Relaxed surfaces of YMgCu4 (F-43m)

Miller indices refer to the conventional cell with roughly a = 7.2 Å. A slab's termination, or an adsorbate's site, needn't be the most stable one. Unless it was free, the lattice is the bulk crystal's, which may come from another functional.

A (111) slab (16 Cu, 4 Mg and 4 Y atoms), relaxed in r2SCAN with the first 8 atoms held:
24
Lattice="5.0693 0 0 -2.5346 4.3901 0 0 0 30.2984" pbc="T T F"
Mg 0 0 13.336
Cu 2.535 1.463 13.836
Y 0 2.927 14.37
Cu 1.254 0.724 15.928
Cu 3.816 0.724 15.928
Cu 2.535 2.943 15.928
Mg 0 2.927 17.475
Cu 0 0 17.975
Cu 0 1.445 7.811
Cu -1.283 3.668 7.811
Cu 1.283 3.668 7.811
Mg 2.535 1.463 8.879
Cu 0 2.927 9.75
Y 0 0 10.261
Cu 2.535 0.018 11.8
Cu 1.283 2.186 11.8
Cu 3.787 2.186 11.8
Y 2.535 1.463 18.486
Cu 0 1.465 20.072
Cu -1.266 3.657 20.072
Cu 1.266 3.657 20.072
Mg 2.535 1.463 21.566
Cu 0 2.927 22.064
Y 0 0 22.639

A (111) slab (32 Cu, 8 Mg and 8 Y atoms), relaxed in r2SCAN with the first 22 atoms held:
48
Lattice="5.0693 0 0 0 8.7802 0 0 0 31.8561" pbc="T T F"
Cu 2.535 1.463 12.29
Cu 0 5.853 12.29
Y 0 2.927 12.824
Y 2.535 7.317 12.824
Cu 1.254 0.724 14.382
Cu 3.816 0.724 14.382
Cu 2.535 2.943 14.382
Cu 1.281 5.114 14.382
Cu 3.788 5.114 14.382
Cu 0 7.333 14.382
Mg 0 2.927 15.928
Mg 2.535 7.317 15.928
Cu 0 0 16.429
Cu 2.535 4.39 16.429
Y 2.535 1.463 16.963
Y 0 5.853 16.963
Cu 0 1.479 18.521
Cu 1.254 3.65 18.521
Cu 3.816 3.65 18.521
Cu 2.535 5.869 18.521
Cu 1.281 8.041 18.521
Cu 3.788 8.041 18.521
Mg 2.535 1.469 7.642
Cu 0 2.721 8.243
Cu 2.535 7.472 8.319
Y 2.535 4.514 8.588
Y 0 8.614 8.629
Cu 1.295 2.194 10.229
Cu 3.774 2.194 10.229
Cu 0 4.398 10.192
Cu 2.535 0.025 10.318
Cu 1.25 6.54 10.257
Cu 3.819 6.54 10.257
Mg 2.535 4.378 11.723
Mg 0 0.007 11.754
Mg 2.535 1.485 20.054
Mg 0 5.83 20.054
Cu 0 2.929 20.543
Cu 2.535 7.31 20.541
Y 0 8.774 21.043
Y 2.535 4.39 21.174
Cu 0 4.412 22.548
Cu 1.256 2.131 22.586
Cu 3.813 2.131 22.586
Cu 1.232 6.628 22.586
Cu 3.837 6.628 22.586
Cu 2.535 0.001 22.657
Mg 0 8.776 24.007

A (311) slab (20 Cu, 5 Mg and 5 Y atoms), relaxed in r2SCAN with the first 11 atoms held:
30
Lattice="5.0693 0 0 -2.5346 8.4064 0 0 0 25.3" pbc="T T F"
Cu 1.281 2.671 10.904
Cu 3.788 2.671 10.904
Cu 0 6.87 10.881
Mg 2.535 5.35 11.165
Cu 2.535 0.781 11.973
Y 0 4.585 12.787
Cu 2.535 3.049 13.042
Cu -1.281 7.256 13.066
Cu 1.281 7.256 13.066
Mg 0 1.528 13.327
Cu 2.535 5.366 14.135
Cu 2.535 8.361 7.917
Y 2.535 3.828 8.445
Mg 2.535 0.589 8.753
Cu 0 2.232 8.781
Cu -1.277 6.45 8.842
Cu 1.277 6.45 8.842
Cu 0 4.552 9.771
Y 0 0.03 10.616
Y 2.535 0.783 14.91
Cu 1.275 3.464 15.222
Cu 3.794 3.464 15.222
Cu 2.535 7.58 15.189
Mg 0 6.104 15.508
Cu 0 1.551 16.302
Cu 0 3.799 17.244
Y 2.535 5.363 17.195
Cu -1.222 8.062 17.202
Cu 1.222 8.062 17.202
Mg 2.535 2.153 17.657

A (100) slab (32 Cu, 8 Mg and 8 Y atoms), relaxed in r2SCAN:
48
Lattice="7.169 0 0 0 7.169 0 0 0 29.638" pbc="T T F"
Mg 5.377 1.792 7.791
Cu 2.79 1.008 8.698
Cu 0.795 2.577 8.698
Cu 6.161 4.379 8.698
Cu 4.592 6.374 8.698
Y 3.415 3.754 9.324
Y 0.169 7 9.324
Cu 4.506 0.922 10.392
Cu 6.247 2.663 10.392
Cu 0.87 4.455 10.372
Cu 2.714 6.299 10.372
Mg 1.792 1.792 11.217
Mg 5.377 5.377 11.217
Cu 6.31 0.859 12.115
Cu 4.443 2.726 12.115
Cu 2.701 4.468 12.134
Cu 0.884 6.285 12.134
Y 3.599 0.015 13.043
Y 7.154 3.57 13.043
Cu 0.889 0.88 13.917
Cu 2.695 2.705 13.917
Cu 4.464 4.474 13.917
Cu 6.289 6.28 13.917
Mg 5.377 1.792 14.834
Mg 1.792 5.377 14.804
Cu 2.705 0.889 15.721
Cu 0.88 2.695 15.721
Cu 6.28 4.464 15.721
Cu 4.474 6.289 15.721
Y 3.57 3.599 16.595
Y 0.015 7.154 16.595
Cu 4.468 0.884 17.504
Cu 6.285 2.701 17.504
Cu 0.859 4.443 17.523
Cu 2.726 6.31 17.523
Mg 1.792 1.792 18.421
Mg 5.377 5.377 18.421
Cu 2.663 4.506 19.246
Cu 0.922 6.247 19.246
Cu 6.299 0.87 19.266
Cu 4.455 2.714 19.266
Y 3.754 0.169 20.314
Y 7 3.415 20.314
Cu 1.008 0.795 20.94
Cu 2.577 2.79 20.94
Cu 4.379 4.592 20.94
Cu 6.374 6.161 20.94
Mg 1.792 5.377 21.847

A (331) slab (28 Cu, 7 Mg and 7 Y atoms), relaxed in r2SCAN with the first 16 atoms held:
42
Lattice="5.0693 0 0 2.5346 11.0482 0 0 0 26.6183" pbc="T T F"
Cu 2.535 0.006 11.541
Cu 3.816 5.515 11.558
Cu 6.323 5.515 11.558
Mg 2.535 2.907 12.173
Cu 2.535 7.572 12.39
Y 5.069 1.163 12.584
Cu 5.069 4.077 13.185
Cu 3.788 9.585 13.203
Cu 6.35 9.585 13.203
Mg 5.069 6.978 13.818
Cu 2.535 0.594 14.034
Y 2.535 5.233 14.229
Cu 1.281 2.607 14.848
Cu 3.788 2.607 14.848
Cu 2.535 8.147 14.83
Mg 0 0 15.462
Y 5.069 0.181 7.785
Cu 5.069 3.038 8.457
Cu 3.787 8.535 8.477
Cu 6.351 8.535 8.477
Mg 5.069 5.967 8.661
Cu 5.069 10.543 9.101
Y 2.535 4.018 9.227
Cu 2.535 6.901 9.836
Cu 1.288 1.454 9.949
Cu 3.781 1.454 9.949
Mg 2.535 9.905 10.55
Cu 5.069 3.515 10.807
Y 5.069 8.095 10.945
Cu 5.069 4.665 15.651
Y 5.069 9.304 15.819
Cu 2.535 1.184 16.42
Cu 3.796 6.72 16.484
Cu 6.343 6.72 16.484
Cu 2.535 8.728 17.302
Y 5.069 2.371 17.528
Mg 2.535 4.375 17.462
Cu 5.069 5.293 17.954
Cu 3.812 10.694 18.017
Cu 6.326 10.694 18.017
Mg 5.069 8.097 18.588
Cu 2.535 1.734 18.716

A (110) slab (20 Cu, 5 Mg and 5 Y atoms), relaxed in r2SCAN with the first 12 atoms held:
30
Lattice="5.0693 0 0 0 7.169 0 0 0 26.7196" pbc="T T F"
Y 0 0 11.466
Mg 2.535 1.792 11.466
Cu 1.254 4.471 11.466
Cu 3.816 4.471 11.466
Cu 0 2.698 12.719
Cu 2.535 6.283 12.747
Cu 1.281 0.886 14
Cu 3.788 0.886 14
Y 2.535 3.585 14
Mg 0 5.377 14
Cu 0 2.698 15.281
Cu 2.535 6.283 15.254
Cu 0 2.815 7.867
Cu 2.535 6.395 7.859
Mg 0 5.62 8.512
Y 2.535 3.661 8.895
Cu 1.268 0.965 8.99
Cu 3.802 0.965 8.99
Cu 2.535 6.308 10.221
Cu 0 2.732 10.262
Mg 2.535 1.794 16.51
Cu 1.27 4.439 16.548
Cu 3.799 4.439 16.548
Y 0 7.133 16.483
Cu 0 2.745 17.864
Cu 2.535 6.17 17.9
Cu 1.268 0.854 18.839
Cu 3.801 0.854 18.839
Y 2.535 3.514 19.053
Mg 0 5.539 19.051

A (211) slab (32 Cu, 8 Mg and 8 Y atoms), relaxed in r2SCAN with the first 18 atoms held:
48
Lattice="5.0693 0 0 0 12.4171 0 0 0 26.2991" pbc="T T F"
Cu 1.254 10.859 11.332
Cu 3.816 10.859 11.332
Cu 2.535 2.581 12.04
Mg 0 1.035 12.056
Y 0 4.139 12.056
Cu 0 8.812 12.056
Cu 1.281 6.72 12.796
Cu 3.788 6.72 12.796
Y 2.535 0 13.519
Cu 2.535 4.673 13.519
Mg 2.535 9.313 13.519
Cu 0 10.859 13.503
Cu 1.254 2.581 14.259
Cu 3.816 2.581 14.259
Cu 0 0.534 14.983
Mg 0 5.174 14.983
Cu 2.535 6.72 14.967
Y 0 8.278 14.983
Mg 2.535 1.066 7.645
Y 2.535 4.215 7.626
Cu 0 2.511 7.789
Cu 2.535 8.745 7.93
Cu 1.271 6.692 8.515
Cu 3.798 6.692 8.515
Mg 0 9.173 8.833
Cu 0 4.669 9.081
Cu 2.535 10.888 9.097
Y 0 12.39 9.156
Cu 1.298 2.608 9.874
Cu 3.771 2.608 9.874
Cu 2.535 0.527 10.591
Mg 2.535 5.171 10.582
Cu 0 6.698 10.632
Y 2.535 8.31 10.595
Cu 1.261 10.868 15.72
Cu 3.808 10.868 15.72
Cu 0 2.533 16.393
Y 2.535 4.168 16.437
Mg 2.535 1.019 16.454
Cu 2.535 8.774 16.492
Cu 1.23 6.734 17.109
Cu 3.839 6.734 17.109
Cu 0 4.664 17.758
Cu 2.535 10.851 17.764
Mg 0 9.141 17.931
Y 0 12.385 17.977
Cu 1.296 2.609 18.446
Cu 3.773 2.609 18.446

A (210) slab (28 Cu, 7 Mg and 7 Y atoms), relaxed in r2SCAN with the first 16 atoms held:
42
Lattice="7.169 0 0 -3.5845 8.0152 0 0 0 26.5387" pbc="T T F"
Mg 1.792 0.802 11.261
Cu 0.886 3.602 11.649
Cu 2.698 7.601 11.666
Y 0 6.412 12.063
Cu 4.471 1.207 12.476
Cu 2.698 5.223 12.459
Mg -1.792 4.008 12.864
Cu 2.698 2.792 13.269
Cu -2.698 6.809 13.252
Y 0 1.603 13.666
Cu 2.698 0.414 14.062
Cu 0.886 4.413 14.08
Mg 1.792 7.214 14.467
Cu 4.471 1.999 14.855
Cu -0.886 5.998 14.872
Y 3.585 4.809 15.269
Cu 2.792 3.508 7.934
Mg 5.409 2.691 8.135
Cu 4.383 5.192 8.645
Cu 2.725 1.198 8.676
Y -3.565 7.987 8.859
Cu 0.847 2.747 9.275
Mg 1.549 5.517 9.384
Cu -0.927 6.83 9.363
Cu 4.534 0.299 9.999
Cu -0.882 4.407 10.093
Y 3.547 3.235 10.513
Cu 6.267 1.983 10.84
Cu 4.459 6.051 10.914
Cu -0.869 3.598 15.647
Cu -2.694 7.592 15.627
Mg 1.789 2.382 16.068
Cu 0.851 5.161 16.408
Cu 6.214 1.179 16.465
Y 3.603 0.031 17.004
Cu 4.483 2.898 17.207
Cu 2.664 6.783 17.265
Cu 0.83 0.371 17.853
Cu 2.656 4.322 17.896
Mg -1.992 5.677 17.943
Y -0.107 3.075 18.418
Cu 0.754 5.788 18.667
